Relaxed structures from a DFT study of these cases:
- W on Ga's site near the interface of amorphous Al2O3 on amorphous InGaZnO4
- W on Ga's site with added H near the interface of amorphous Al2O3 on amorphous InGaZnO4

They can include metastable forms and reference structures, such as a clean host or a free molecule. Learned potentials proposed many of the starting structures, and made any amorphous part.

A periodic cell (Al52Ga19HIn20O158WZn20, charge +2), relaxed in r2SCAN:
271
Lattice="11 0 0 0 11 0 0 0 25.6374" pbc="T T T"
O 7.571 9.487 0.214
Ga 8.318 3.748 0.306
O 0.282 9.926 0.253
In 2.587 3.942 0.507
Zn 6.994 0.263 0.74
Zn 3.574 0.533 0.702
O 5.705 7.189 0.667
In 9.406 9.102 1.024
Ga 5.703 5.299 1.06
O 8.983 5.328 1.079
In 3.586 7.508 1.098
O 5.856 3.241 1.171
In 10.954 6.155 1.16
O 1.404 7.729 1.161
O 3.851 5.373 1.363
O 9.1 2.665 1.615
Zn 10.999 2.912 1.65
O 3.101 2.185 1.686
O 3.294 9.876 1.706
O 0.416 0.983 1.754
Zn 1.425 9.643 1.867
O 0.931 4.498 2.175
O 5.786 0.3 2.391
O 8.713 10.656 2.401
O 9.577 7.569 2.518
Ga 5.715 2.137 2.559
O 6.38 5.581 2.859
Zn 8.417 5.833 2.904
Ga 10.288 0.347 3.033
O 4.254 7.719 3.107
Ga 2.796 2.032 3.472
Zn 8.793 2.926 3.486
O 0.296 9.754 3.483
In 4.181 9.913 3.592
O 0.946 6.731 3.726
O 7.092 2.16 3.814
O 4.541 2.736 3.888
Zn 4.905 4.748 3.903
Ga 1.265 4.894 3.973
Ga 10.627 8.004 3.974
In 7.292 10.945 4.09
O 9.332 4.59 4.24
Zn 2.78 7.137 4.205
O 1.557 3.034 4.33
In 5.997 7.35 4.271
O 2.862 0.454 4.425
O 10.031 1.49 4.454
O 5.944 9.417 4.532
O 3.138 5.222 4.573
O 7.886 6.952 4.997
Zn 1.444 10.163 5.036
O 2.831 8.839 5.099
Ga 5.738 2.503 5.434
O 8.67 10.059 5.425
O 6.127 4.324 5.497
Zn 0.075 2.956 5.612
O 10.587 8.174 5.782
O 6.559 0.953 5.914
O 0.794 4.923 5.921
In 8.232 5.042 5.92
O 5.009 6.846 6.105
In 9.678 0.553 6.399
In 2.743 4.111 6.387
O 4.154 2.444 6.548
In 8.584 8.27 6.584
Zn 2.784 0.96 6.749
Zn 0.208 6.557 6.71
O 0.683 10.75 6.724
In 3.769 8.265 6.882
O 9.705 2.627 7.007
O 1.492 2.511 7.088
O 4.099 10.399 7.174
Zn 5.62 5.388 7.287
O 9.328 6.338 7.363
O 1.647 7.7 7.597
In 6.276 10.851 7.602
O 7.396 4.434 7.758
O 6.989 8.877 7.833
Ga 0.685 9.297 7.874
O 8.36 0.435 8.071
O 3.95 4.544 8.106
In 8.047 2.566 8.446
Ga 4.338 2.67 8.486
O 6.03 1.883 8.595
In 0.201 3.002 8.683
O 10.02 9.03 8.676
O 3.218 1.177 8.974
Zn 8.507 5.534 8.978
O 4.08 8.34 8.987
Ga 3.727 10.261 9.031
O 5.861 6.118 9.193
O 1.851 9.786 9.324
O 10.82 1.171 9.619
O 9.426 3.837 9.596
Zn 2.114 7.636 9.559
In 6.181 8.138 9.599
O 5.473 10.463 9.789
In 9.264 10.866 9.87
Zn 1.563 0.604 9.997
O 1.641 3.773 9.976
Ga 4.502 5.239 10.044
O 8.21 7.021 10.243
Ga 9.87 7.883 10.234
O 4.535 3.355 10.341
O 0.37 6.884 10.373
Zn 6.051 1.438 10.516
O 8.022 1.505 10.54
O 3.001 6.267 10.618
Ga 2.894 2.953 11.159
O 9.56 9.388 11.314
In 1.091 5.184 11.478
O 2.288 1.294 11.641
In 9.163 2.861 11.579
Zn 7.328 6.089 11.811
O 6.226 8.821 11.806
O 3.437 9.077 11.794
Zn 4.88 10.333 11.767
O 5.272 5.968 11.871
Ga 3.859 7.203 12.009
O 5.278 1.11 12.236
O 10.969 3.367 12.281
O 8.129 4.489 12.384
O 2.808 4.181 12.501
O 10.35 0.661 12.805
Ga 1.101 1.284 13.031
Ga 10.292 9.786 12.971
O 7.963 7.493 13.28
O 0.581 8.477 13.264
Ga 2.365 9.156 13.315
O 0.438 5.536 13.443
H 5.025 7.787 13.43
Zn 4.35 4.703 13.456
O 2.772 7.197 13.494
W 6.547 8.476 13.629
Ga 6.008 1.878 13.697
O 7.875 2.067 13.717
O 5.915 3.702 13.911
Al 0.051 3.922 14.047
Al 7.767 3.982 14.048
O 1.74 10.786 13.954
Al 0.775 6.982 14.304
O 6.494 10.184 14.256
O 1.009 2.459 14.367
O 9.433 9.922 14.577
O 9.442 3.709 14.843
In 9.348 1.062 14.897
O 7.502 5.477 15.077
O 3.226 9.139 15.062
O 4.268 5.802 15.191
O 10.289 7.175 15.284
O 6.072 7.665 15.298
O 5.376 1.424 15.423
Al 3.45 7.4 15.381
O 1.859 6.651 15.697
Al 2.107 10.387 15.731
O 3.107 3.444 15.804
Al 5.892 5.757 15.885
Al 8.813 6.413 15.926
Al 9.976 8.856 15.87
Al 6.259 10.965 15.885
O 0.64 4.213 16.035
Al 1.43 2.474 16.11
Al 2.309 4.989 16.136
O 7.908 0.32 16.335
O 2.332 0.995 16.324
O 0.547 9.598 16.338
Al 4.627 2.788 16.428
O 10.579 1.845 16.514
O 8.444 8.134 16.464
Al 9.854 3.56 16.7
O 5.775 4.132 16.76
O 5.618 9.662 16.853
Al 6.777 8.236 17.021
O 9.011 5.157 17.178
O 8.115 2.827 17.263
O 3.892 7.584 17.252
O 6.673 6.405 17.433
Al 7.33 4.368 17.612
O 2.788 10.101 17.619
Al 7.963 1.19 17.874
O 4.333 1.957 17.941
O 2.511 5.177 17.872
Al 4.233 9.207 17.853
O 1.584 2.583 18.06
Al 0.994 9.554 18.097
Al 2.682 1.041 18.166
Al 2.741 6.824 18.401
O 10.369 3.505 18.523
O 6.511 0.531 18.643
O 1.414 7.927 18.588
Al 10.944 1.776 18.677
Al 1.187 4.274 18.739
O 10.273 9.102 18.679
O 0.962 0.203 18.815
O 9.384 0.826 18.83
O 6.893 8.511 18.78
O 0.176 5.734 18.964
Al 7.274 6.768 19.211
O 7.525 4.734 19.338
Al 9.509 5.035 19.268
Al 10.737 7.436 19.343
O 9.004 6.81 19.403
Al 5.151 1.504 19.488
O 4.602 9.288 19.627
Al 9.509 10.298 19.719
Al 6.425 9.954 19.837
O 3.394 0.846 19.878
O 3.509 6.701 19.979
O 1.942 4.215 20.398
O 5.997 6.374 20.381
O 0.521 1.908 20.453
O 6.033 2.783 20.469
O 8.02 10.227 20.572
Al 1.025 0.188 20.74
Al 6.194 4.603 20.808
Al 4.891 7.739 20.783
O 5.596 0.33 20.889
O 2.106 9.746 20.863
O 9.823 4.672 20.986
Al 3.804 10.44 20.971
Al 3 5.457 21.117
O 0.15 7.465 21.066
O 10.489 10.387 21.128
Al 1.346 2.971 21.529
O 6.246 8.772 21.478
O 4.434 4.558 21.666
Al 6.632 1.638 21.842
Al 1.699 8.17 21.811
Al 0.106 5.763 21.863
O 3.653 8.251 22.025
O 1.88 6.275 22.202
Al 7.625 9.616 22.183
O 8.293 2.328 22.271
O 7.226 4.845 22.316
Al 8.899 4.173 22.418
O 2.75 2.437 22.523
O 1.046 0.486 22.554
O 0.501 3.973 22.673
O 3.909 10.92 22.781
Al 4.185 3.36 22.945
Al 10.65 10.253 22.905
O 7.014 0.101 23.045
O 9.101 9.078 23.021
O 9.823 5.92 23.128
O 5.643 2.38 23.152
Al 2.517 0.842 23.336
O 0.815 8.877 23.304
O 5.053 6.442 23.611
Al 6.608 5.759 23.712
Al 4.169 7.91 23.659
Al 9.307 7.453 23.776
Al 5.38 10.83 23.783
Al 8.726 1.71 23.892
O 10.036 0.541 24.211
O 9.348 3.527 24.222
O 7.605 7.165 24.205
O 5.378 9.121 24.267
Al 0.129 3.95 24.356
O 4.086 3.476 24.71
O 2.859 8.061 24.802
O 2.176 0.526 24.994
Al 5.739 2.636 25.037
Al 1.07 8.406 25.035
O 6.717 4.61 25.1
O 7.527 1.954 25.204
O 1.026 5.171 25.227
O 10.296 7.669 25.241
Al 6.571 8.214 25.209
O 5.223 0.808 25.272
O 0.636 2.596 25.37
Al 0.471 0.76 25.518

A periodic cell (Al52Ga19HIn20O158WZn20, charge +2), relaxed in r2SCAN:
271
Lattice="11 0 0 0 11 0 0 0 25.6374" pbc="T T T"
O 7.571 9.482 0.236
Ga 8.299 3.723 0.31
O 0.271 9.919 0.255
In 2.579 3.929 0.524
Zn 6.945 0.248 0.694
Zn 3.562 0.521 0.681
O 5.709 7.188 0.668
In 9.408 9.084 1.046
Ga 5.703 5.298 1.067
O 9.001 5.286 1.081
In 3.59 7.501 1.083
O 1.403 7.715 1.149
O 5.862 3.219 1.184
In 10.965 6.13 1.154
O 3.851 5.37 1.355
O 9.069 2.619 1.614
Zn 10.964 2.887 1.639
O 3.121 2.164 1.685
O 3.322 9.857 1.688
O 0.421 0.968 1.769
Zn 1.453 9.636 1.832
O 0.946 4.436 2.176
O 5.823 0.263 2.387
O 9.635 7.52 2.508
O 8.78 10.588 2.482
Ga 5.771 2.096 2.564
O 6.416 5.552 2.854
Zn 8.462 5.782 2.916
Ga 10.351 0.307 3.091
O 4.338 7.699 3.084
Ga 2.864 1.986 3.467
Zn 8.849 2.845 3.506
O 0.36 9.704 3.465
In 4.263 9.877 3.55
O 1.032 6.664 3.699
O 7.138 2.088 3.832
O 4.607 2.675 3.916
Zn 4.981 4.7 3.928
Ga 10.719 7.939 3.938
Ga 1.3 4.826 3.972
In 7.395 10.9 4.145
O 9.412 4.52 4.209
Zn 2.872 7.072 4.171
In 6.101 7.333 4.252
O 2.936 0.413 4.436
O 1.645 2.968 4.373
O 10.077 1.432 4.526
O 6.013 9.4 4.536
O 3.196 5.158 4.556
O 7.995 6.894 4.964
Zn 1.501 10.087 5
O 2.911 8.793 5.051
Ga 5.846 2.433 5.45
O 6.225 4.255 5.48
O 8.759 10.028 5.524
Zn 0.144 2.835 5.649
O 10.733 8.114 5.742
O 0.839 4.823 5.909
In 8.353 4.981 5.905
O 6.758 0.95 6.004
O 5.1 6.785 6.057
In 2.8 3.993 6.327
In 9.746 0.474 6.576
Zn 2.881 0.862 6.618
O 4.255 2.354 6.581
In 8.758 8.197 6.604
Zn 0.336 6.489 6.687
O 0.8 10.715 6.692
In 3.879 8.236 6.813
O 9.784 2.56 7.091
O 1.596 2.431 7.162
Zn 5.756 5.332 7.21
O 4.177 10.369 7.156
O 9.453 6.239 7.317
O 1.8 7.595 7.54
In 6.449 10.768 7.639
O 7.495 4.382 7.739
O 7.042 8.74 7.684
Ga 0.823 9.2 7.767
O 4.026 4.518 7.987
O 8.497 0.346 8.327
Ga 4.453 2.549 8.507
In 8.087 2.527 8.521
O 10.167 8.861 8.484
O 6.109 1.767 8.675
In 0.255 3.038 8.716
O 4.158 8.234 8.924
Zn 8.58 5.547 8.959
Ga 3.858 10.178 9.014
O 3.387 1.095 9.17
O 6.002 6.006 9.219
O 1.964 9.738 9.213
Zn 2.283 7.586 9.526
In 6.293 8.061 9.472
O 9.496 3.897 9.63
O 10.9 1.239 9.714
Ga 4.437 5.22 9.711
O 5.635 10.263 9.678
Zn 1.605 0.536 9.836
O 1.688 3.898 9.99
Ga 10.163 7.956 10.126
O 8.495 7.102 10.193
In 9.305 0.048 10.335
O 4.533 3.431 10.271
O 0.622 6.87 10.361
Zn 6.182 0.973 10.578
O 8.004 1.714 10.605
O 3.368 6.333 10.739
Ga 2.94 3.007 11.084
O 10.206 9.424 11.267
O 2.267 1.346 11.639
In 9.103 3.093 11.617
In 1.176 5.255 11.583
O 6.021 7.751 11.611
O 7.485 10.163 11.623
O 3.207 9.288 11.704
Ga 4.187 7.61 11.847
Zn 7.854 6.476 11.929
Zn 3.729 0.059 12.099
O 5.188 1.192 12.242
O 10.989 3.372 12.318
O 2.758 4.126 12.521
O 8.132 4.717 12.453
O 10.162 0.749 12.6
Ga 0.832 1.525 12.816
W 6.845 9.2 12.944
H 5.133 9.284 13.056
Ga 10.652 9.889 13.057
O 7.966 7.868 13.319
O 0.628 8.267 13.396
Ga 2.355 8.932 13.364
O 0.377 5.567 13.504
O 3.43 7.301 13.45
Ga 5.971 1.989 13.675
O 7.818 2.218 13.681
O 1.413 10.702 13.723
O 5.824 3.822 13.844
Zn 4 4.449 13.857
Al 0.018 3.96 14.149
Al 7.692 4.118 14.072
O 6.674 10.353 14.31
O 0.862 2.394 14.378
O 9.532 10.044 14.518
Al 0.538 6.935 14.557
In 9.274 1.15 14.874
O 9.376 3.763 14.869
O 7.408 5.576 15.08
O 3.088 9.24 15.064
O 5.359 1.506 15.397
O 4.072 5.657 15.399
Al 3.708 7.506 15.359
O 10.114 7.223 15.506
O 5.595 7.585 15.46
O 1.935 6.758 15.569
Al 1.893 10.421 15.623
O 3.071 3.414 15.73
Al 6.233 0.046 15.907
Al 5.784 5.804 15.889
Al 9.78 8.971 15.906
O 0.666 4.281 15.96
Al 1.365 2.505 16.102
Al 2.389 5.086 16.098
Al 8.564 6.533 16.098
O 2.223 0.99 16.254
O 0.412 9.653 16.34
O 7.896 0.395 16.351
Al 4.589 2.8 16.447
O 8.183 8.309 16.386
O 10.506 1.915 16.529
Al 9.752 3.598 16.728
O 5.72 4.147 16.776
O 5.464 9.803 16.835
Al 6.488 8.269 16.907
O 8.958 5.188 17.212
O 8.049 2.882 17.288
O 3.825 7.669 17.332
O 6.742 6.376 17.417
Al 7.257 4.423 17.646
O 2.675 10.166 17.663
O 2.443 5.231 17.849
Al 7.914 1.248 17.898
O 4.256 1.946 17.923
Al 4.127 9.301 17.88
O 1.541 2.611 18.027
Al 2.601 1.037 18.142
Al 0.915 9.598 18.081
Al 2.664 6.881 18.406
O 10.336 3.553 18.521
O 6.454 0.581 18.634
O 1.324 7.971 18.581
Al 10.889 1.823 18.683
Al 1.137 4.32 18.724
O 6.7 8.526 18.704
O 10.183 9.143 18.652
O 0.863 0.24 18.822
O 9.321 0.895 18.863
O 0.118 5.776 18.978
Al 7.202 6.843 19.186
Al 9.444 5.08 19.268
Al 10.672 7.481 19.341
O 7.483 4.75 19.373
O 8.933 6.868 19.387
Al 5.08 1.536 19.488
O 4.515 9.352 19.651
Al 9.461 10.346 19.709
Al 6.35 9.978 19.805
O 3.318 0.891 19.882
O 3.432 6.738 19.983
O 1.909 4.24 20.378
O 5.932 6.402 20.354
O 0.478 1.948 20.453
O 5.967 2.817 20.463
O 7.96 10.199 20.521
Al 0.968 0.222 20.741
Al 6.157 4.639 20.804
Al 4.824 7.772 20.76
O 5.547 0.365 20.879
O 2.047 9.776 20.871
O 9.775 4.709 20.981
Al 3.739 10.483 20.967
Al 2.953 5.483 21.119
O 0.092 7.502 21.065
O 10.425 10.428 21.13
Al 1.321 3.002 21.519
O 6.189 8.786 21.461
O 4.388 4.591 21.677
Al 6.589 1.666 21.826
Al 1.655 8.191 21.807
Al 0.055 5.791 21.852
O 3.603 8.258 22.029
Al 7.583 9.618 22.15
O 1.821 6.295 22.197
O 8.256 2.345 22.257
O 7.185 4.866 22.318
Al 8.863 4.194 22.416
O 2.714 2.461 22.528
O 1.002 0.509 22.556
O 0.461 3.989 22.663
O 3.868 10.937 22.777
Al 4.153 3.381 22.948
Al 10.607 10.264 22.904
O 6.984 0.11 23.014
O 9.056 9.083 23.006
O 5.611 2.397 23.148
O 9.785 5.931 23.13
Al 2.477 0.862 23.334
O 0.776 8.892 23.304
O 5.024 6.452 23.635
Al 6.578 5.767 23.724
Al 4.147 7.924 23.652
Al 9.28 7.466 23.775
Al 5.353 10.837 23.755
Al 8.7 1.715 23.872
O 9.999 0.535 24.214
O 9.322 3.526 24.215
O 7.583 7.169 24.21
Al 0.107 3.94 24.35
O 5.366 9.133 24.262
O 4.065 3.473 24.719
O 2.841 8.08 24.797
O 2.151 0.528 24.993
Al 5.719 2.641 25.034
Al 1.05 8.404 25.026
O 6.697 4.607 25.107
O 7.503 1.949 25.188
O 1.02 5.149 25.227
O 10.279 7.665 25.238
Al 6.559 8.225 25.209
O 5.206 0.806 25.254
O 0.6 2.581 25.367
Al 0.445 0.75 25.521

A periodic cell (Al52Ga19HIn20O158WZn20, charge +1, net moment 1 μB), relaxed in r2SCAN:
271
Lattice="11 0 0 0 11 0 0 0 25.6374" pbc="T T T"
O 7.571 9.49 0.207
O 0.275 9.924 0.235
Ga 8.296 3.743 0.307
In 2.57 3.933 0.519
O 5.7 7.19 0.65
Zn 6.981 0.263 0.715
Zn 3.569 0.526 0.688
In 9.406 9.092 1.028
Ga 5.692 5.299 1.061
O 8.988 5.309 1.076
In 3.581 7.509 1.079
O 1.396 7.723 1.139
O 5.848 3.226 1.168
In 10.959 6.138 1.169
O 3.84 5.379 1.329
O 9.069 2.638 1.599
Zn 10.964 2.892 1.639
O 3.113 2.17 1.683
O 3.309 9.86 1.68
O 0.411 0.971 1.751
Zn 1.438 9.64 1.835
O 0.946 4.444 2.167
O 5.807 0.278 2.372
O 8.75 10.63 2.414
O 9.615 7.543 2.496
Ga 5.745 2.113 2.556
O 6.396 5.551 2.841
Zn 8.443 5.804 2.92
Ga 10.323 0.316 3.064
O 4.303 7.7 3.078
Ga 2.84 1.999 3.468
Zn 8.835 2.872 3.495
O 0.333 9.719 3.457
In 4.224 9.879 3.558
O 0.994 6.674 3.679
O 7.123 2.114 3.808
O 4.584 2.687 3.91
Zn 4.963 4.712 3.935
Ga 10.685 7.955 3.942
Ga 1.268 4.837 3.975
In 7.354 10.909 4.099
O 9.421 4.542 4.196
Zn 2.836 7.077 4.169
In 6.067 7.331 4.247
O 2.905 0.421 4.434
O 1.612 2.98 4.36
O 10.06 1.456 4.486
O 3.171 5.167 4.549
O 5.985 9.399 4.516
O 7.974 6.883 4.932
O 2.874 8.796 5.049
Zn 1.462 10.091 5.017
Ga 5.83 2.451 5.441
O 8.748 10.02 5.426
O 6.217 4.27 5.474
Zn 0.139 2.857 5.657
O 10.698 8.127 5.747
O 0.827 4.851 5.915
In 8.361 4.98 5.908
O 6.707 0.936 5.953
O 5.075 6.797 6.06
In 2.789 4.024 6.345
In 9.713 0.493 6.48
In 8.698 8.208 6.546
Zn 2.869 0.886 6.599
O 4.248 2.374 6.584
Zn 0.308 6.511 6.71
O 0.753 10.726 6.699
In 3.834 8.239 6.82
O 9.77 2.579 7.069
O 1.59 2.439 7.154
Zn 5.757 5.351 7.209
O 4.142 10.383 7.157
O 9.422 6.286 7.33
O 1.743 7.636 7.574
In 6.398 10.779 7.605
O 7.489 4.393 7.738
O 7.028 8.76 7.677
Ga 0.787 9.251 7.826
O 4.03 4.534 7.996
O 8.464 0.356 8.209
In 8.086 2.532 8.514
Ga 4.46 2.563 8.512
O 10.141 8.987 8.624
O 6.111 1.765 8.669
In 0.242 3.036 8.715
O 4.136 8.245 8.926
Zn 8.576 5.55 8.972
Ga 3.839 10.195 9.019
O 3.389 1.121 9.199
O 6.011 6.023 9.22
O 1.956 9.773 9.248
Zn 2.276 7.596 9.544
In 6.284 8.078 9.475
O 9.478 3.882 9.644
Ga 4.45 5.232 9.719
O 5.619 10.263 9.675
O 10.883 1.254 9.769
Zn 1.603 0.575 9.866
O 1.692 3.878 9.994
In 9.322 10.909 10.108
O 8.506 7.101 10.222
Ga 10.168 7.955 10.207
O 4.556 3.444 10.276
O 0.629 6.876 10.4
Zn 6.224 0.944 10.576
O 8.064 1.603 10.567
O 3.366 6.333 10.744
Ga 2.962 2.999 11.079
O 10.21 9.459 11.323
In 9.135 2.981 11.62
In 1.173 5.229 11.585
O 6.016 7.715 11.623
O 7.474 10.095 11.605
O 2.285 1.344 11.667
O 3.211 9.281 11.721
Zn 7.866 6.414 11.929
Ga 4.184 7.597 11.857
Zn 3.761 0.05 12.067
O 5.208 1.194 12.229
O 0.003 3.375 12.332
O 8.158 4.65 12.437
O 2.782 4.128 12.513
O 10.175 0.809 12.775
Ga 0.873 1.534 12.866
W 6.853 9.152 12.942
H 5.143 9.258 13.067
Ga 10.648 9.913 13.095
O 7.973 7.815 13.32
O 0.638 8.28 13.426
Ga 2.365 8.938 13.377
O 0.409 5.568 13.525
O 3.432 7.296 13.467
Ga 5.965 1.991 13.671
O 7.808 2.206 13.696
Zn 4.009 4.462 13.848
O 1.428 10.707 13.757
O 5.827 3.824 13.856
Al 7.712 4.092 14.063
Al 0.039 3.963 14.154
O 6.689 10.331 14.296
O 0.975 2.462 14.386
Al 0.562 6.938 14.572
O 9.524 10.003 14.55
In 9.28 1.127 14.866
O 9.399 3.747 14.87
O 7.429 5.552 15.082
O 3.105 9.236 15.081
O 5.359 1.49 15.394
O 4.084 5.649 15.407
Al 3.723 7.499 15.362
O 10.138 7.203 15.53
O 5.612 7.569 15.459
O 1.952 6.757 15.596
Al 1.904 10.419 15.627
O 3.087 3.415 15.771
Al 6.244 0.027 15.878
Al 5.8 5.785 15.884
Al 9.799 8.948 15.931
O 0.668 4.284 16.004
Al 1.391 2.508 16.119
Al 2.403 5.082 16.116
Al 8.582 6.514 16.094
O 7.896 0.387 16.348
O 2.236 0.982 16.273
O 8.198 8.282 16.4
O 0.432 9.641 16.353
O 10.532 1.904 16.52
Al 4.604 2.785 16.453
Al 9.779 3.59 16.722
O 5.736 4.13 16.779
O 5.484 9.794 16.832
Al 6.5 8.253 16.905
O 8.969 5.175 17.218
O 8.068 2.869 17.289
O 3.848 7.665 17.34
O 6.745 6.359 17.419
Al 7.272 4.408 17.643
O 2.693 10.159 17.685
Al 7.92 1.236 17.892
O 4.271 1.932 17.932
O 2.462 5.229 17.868
Al 4.149 9.298 17.88
O 1.556 2.604 18.044
Al 0.935 9.591 18.09
Al 2.615 1.029 18.152
Al 2.682 6.88 18.41
O 10.346 3.541 18.524
O 6.468 0.569 18.646
O 1.336 7.962 18.588
O 10.194 9.133 18.65
Al 10.899 1.814 18.68
Al 1.144 4.316 18.719
O 6.709 8.515 18.704
O 0.872 0.233 18.828
O 9.332 0.882 18.856
O 0.121 5.769 18.97
Al 7.209 6.831 19.181
Al 9.451 5.07 19.263
Al 10.678 7.471 19.337
O 7.491 4.737 19.372
O 8.938 6.858 19.387
Al 5.092 1.523 19.494
O 4.53 9.346 19.653
Al 9.471 10.338 19.707
Al 6.362 9.97 19.805
O 3.326 0.883 19.893
O 3.443 6.737 19.99
O 5.939 6.393 20.349
O 1.907 4.243 20.38
O 0.48 1.943 20.457
O 5.975 2.807 20.464
O 7.971 10.19 20.521
Al 0.976 0.22 20.743
Al 6.163 4.63 20.799
Al 4.837 7.766 20.763
O 5.557 0.354 20.884
O 2.049 9.77 20.865
O 9.783 4.702 20.978
Al 3.745 10.468 20.973
Al 2.958 5.48 21.118
O 0.098 7.493 21.061
O 10.433 10.424 21.129
Al 1.321 3.002 21.518
O 6.203 8.775 21.46
O 4.392 4.581 21.666
Al 6.595 1.658 21.829
Al 1.658 8.19 21.803
Al 0.062 5.787 21.851
O 3.611 8.273 22.022
O 1.83 6.297 22.196
Al 7.589 9.617 22.152
O 8.26 2.344 22.255
O 7.188 4.864 22.311
Al 8.865 4.196 22.412
O 2.716 2.459 22.52
O 1.011 0.503 22.556
O 0.47 3.995 22.663
O 3.873 10.938 22.778
Al 4.156 3.377 22.942
Al 10.612 10.264 22.904
O 6.986 0.106 23.013
O 9.062 9.084 23.003
O 5.614 2.394 23.143
O 9.784 5.932 23.119
Al 2.484 0.864 23.334
O 0.779 8.889 23.295
O 5.022 6.451 23.601
Al 4.147 7.925 23.646
Al 6.576 5.769 23.714
Al 9.279 7.465 23.771
Al 5.357 10.838 23.762
Al 8.706 1.724 23.874
O 10.002 0.542 24.204
O 9.323 3.534 24.206
O 7.579 7.172 24.196
Al 0.105 3.951 24.35
O 5.364 9.131 24.254
O 4.061 3.472 24.709
O 2.838 8.075 24.785
O 2.159 0.539 24.992
Al 5.716 2.638 25.031
Al 1.048 8.403 25.021
O 6.694 4.612 25.095
O 7.505 1.956 25.182
O 1.01 5.164 25.224
O 10.279 7.667 25.228
Al 6.558 8.229 25.203
O 5.208 0.809 25.252
O 0.602 2.588 25.357
Al 0.451 0.756 25.515
